Relaxed crystal structures

ScAg5 (P-62m), relaxed in r2SCAN:
{"group": "P-62m", "cell": {"a": 5.053, "c": 4.844}, "sites": [["Sc", "1a", 0, 0, 0], ["Ag", "2c", "1/3", "2/3", 0], ["Ag", "3g", 0.3363, 0, 0.5]]}

CuAg5 (P-62m), relaxed in r2SCAN:
{"group": "P-62m", "cell": {"a": 4.931, "c": 4.675}, "sites": [["Cu", "1a", 0, 0, 0], ["Ag", "2c", "1/3", "2/3", 0], ["Ag", "3g", 0.3261, 0, 0.5]]}

Ag5Al (P-62m), relaxed in r2SCAN:
{"group": "P-62m", "cell": {"a": 4.969, "c": 4.726}, "sites": [["Al", "1a", 0, 0, 0], ["Ag", "2c", "1/3", "2/3", 0], ["Ag", "3g", 0.3259, 0, 0.5]]}

CuAg5 (Cmmm), relaxed in r2SCAN:
{"group": "Cmmm", "cell": {"a": 4.066, "b": 12.088, "c": 3.995}, "sites": [["Cu", "2a", 0, 0, 0], ["Ag", "2c", 0.5, 0, 0.5], ["Ag", "4i", 0, 0.3368, 0], ["Ag", "4j", 0, 0.1622, 0.5]]}

CuAg5 (C2/m), relaxed in r2SCAN:
{"group": "C2/m", "cell": {"a": 9.041, "b": 4.012, "c": 5.717, "beta": 108.72}, "sites": [["Cu", "2a", 0, 0, 0], ["Ag", "2c", 0, 0, 0.5], ["Ag", "4i", 0.3322, 0, 0.1628], ["Ag", "4i", 0.3391, 0, 0.6758]]}

LaAg5 (P6/mmm), relaxed in r2SCAN:
{"group": "P6/mmm", "cell": {"a": 5.61, "c": 4.675}, "sites": [["La", "1a", 0, 0, 0], ["Ag", "2c", "1/3", "2/3", 0], ["Ag", "3g", 0.5, 0, 0.5]]}

Ag5F (P-3m1), relaxed in r2SCAN:
{"group": "P-3m1", "cell": {"a": 2.939, "c": 12.836}, "sites": [["F", "1a", 0, 0, 0], ["Ag", "2d", "1/3", "2/3", 0.1386], ["Ag", "2d", "1/3", "2/3", 0.6828], ["Ag", "1b", 0, 0, 0.5]]}

Ag5Cl (P-3m1), relaxed in r2SCAN:
{"group": "P-3m1", "cell": {"a": 3.096, "c": 13.1}, "sites": [["Cl", "1a", 0, 0, 0], ["Ag", "2d", "1/3", "2/3", 0.1599], ["Ag", "2d", "1/3", "2/3", 0.6714], ["Ag", "1b", 0, 0, 0.5]]}

CuAg5 (P4/mmm), relaxed in r2SCAN:
{"group": "P4/mmm", "cell": {"a": 2.873, "c": 11.868}, "sites": [["Cu", "1a", 0, 0, 0], ["Ag", "1d", 0.5, 0.5, 0.5], ["Ag", "2g", 0, 0, 0.3243], ["Ag", "2h", 0.5, 0.5, 0.1481]]}

CuAg5 (P4/nmm), relaxed in r2SCAN:
{"group": "P4/nmm", "origin": 2, "cell": {"a": 2.893, "c": 23.389}, "sites": [["Cu", "2c", 0.25, 0.25, 0.029], ["Ag", "2c", 0.25, 0.25, 0.8966], ["Ag", "2c", 0.25, 0.25, 0.1918], ["Ag", "2c", 0.25, 0.25, 0.7202], ["Ag", "2c", 0.25, 0.25, 0.3679], ["Ag", "2c", 0.25, 0.25, 0.544]]}
